Relaxed surfaces of ZrSe4Ga2 (P63/mmc)

Miller indices refer to the conventional cell with roughly a = 3.8 Å, c = 31.7 Å. A slab's termination, or an adsorbate's site, needn't be the most stable one. Unless it was free, the lattice is the bulk crystal's, which may come from another functional.

A (0001) slab (4 Ga, 8 Se and 2 Zr atoms), relaxed in r2SCAN with the first 8 atoms held:
14
Lattice="3.7906 0 0 -1.8953 3.2827 0 0 0 41.3246" pbc="T T F"
Se 0 0 14.168
Ga 1.895 1.094 15.313
Ga 1.895 1.094 17.753
Se 0 0 18.898
Se 1.895 1.094 22.426
Zr 0 0 23.996
Se 0 2.188 25.567
Se 0 0 29.095
Se 0 2.188 7.511
Zr 0 0 9.079
Se 1.895 1.094 10.649
Ga 0 2.188 30.239
Ga 0 2.188 32.678
Se 0 0 33.822

A (1 0 -1 12) slab (24 Ga, 48 Se and 12 Zr atoms), relaxed in r2SCAN:
84
Lattice="3.7906 0 0 0 49.4264 0 0 0 28.7381" pbc="T T F"
Se 0 1.566 7.31
Ga 1.895 3.086 7.704
Se 0 15.982 7.739
Se 0 26.797 7.945
Se 0 38.459 8.858
Ga 1.895 26.252 9.211
Zr 1.895 15.322 9.344
Se 1.895 12.741 9.489
Se 1.895 48.544 9.452
Ga 0 0.701 9.645
Se 0 42.015 9.556
Zr 1.895 40.275 9.684
Se 1.895 23.842 9.761
Ga 1.895 3.809 10.016
Se 1.895 35.699 10.782
Se 0 4.643 11.317
Se 0 15.543 11.333
Ga 0 23.576 11.289
Se 0 29.239 11.341
Zr 0 37.493 11.335
Se 0 45.883 11.343
Ga 1.895 27.854 11.381
Se 0 10.175 11.467
Zr 0 12.897 11.47
Se 0 21.124 11.629
Ga 0 2.106 11.682
Ga 1.895 47.42 11.653
Se 1.895 39.34 12.086
Se 0 33.075 12.788
Ga 1.895 20.957 13.197
Se 1.895 1.872 13.253
Ga 0 24.992 13.253
Se 1.895 43.241 13.252
Se 1.895 7.499 13.437
Zr 1.895 10.186 13.373
Se 1.895 12.9 13.359
Zr 1.895 34.903 13.39
Se 1.895 18.5 13.548
Se 1.895 26.526 13.468
Ga 0 44.782 13.56
Ga 1.895 48.842 13.629
Se 0 36.727 13.938
Se 1.895 30.446 14.801
Ga 0 18.331 15.109
Ga 1.895 22.391 15.178
Se 0 48.673 15.19
Se 0 10.248 15.301
Zr 0 32.27 15.348
Se 0 40.648 15.27
Se 0 4.847 15.379
Zr 0 7.561 15.366
Se 0 15.875 15.486
Se 0 23.932 15.486
Ga 1.895 42.181 15.485
Ga 0 46.216 15.541
Se 1.895 34.098 15.95
Se 0 27.833 16.653
Ga 1.895 15.64 17.056
Ga 0 19.754 17.085
Se 1.895 46.049 17.109
Zr 1.895 4.85 17.268
Se 1.895 7.572 17.271
Se 1.895 2.204 17.405
Se 1.895 13.104 17.421
Se 1.895 21.291 17.395
Zr 1.895 29.68 17.403
Se 1.895 37.935 17.397
Ga 0 39.32 17.357
Ga 1.895 43.598 17.45
Se 0 31.474 17.956
Ga 0 13.938 18.722
Se 0 43.331 18.977
Ga 1.895 17.046 19.093
Zr 0 26.899 19.054
Se 0 5.006 19.249
Se 1.895 25.158 19.182
Se 0 18.629 19.286
Zr 0 2.425 19.394
Ga 0 40.921 19.527
Se 1.895 28.714 19.88
Se 1.895 40.377 20.793
Se 1.895 1.764 20.999
Ga 0 14.661 21.034
Se 1.895 16.181 21.428
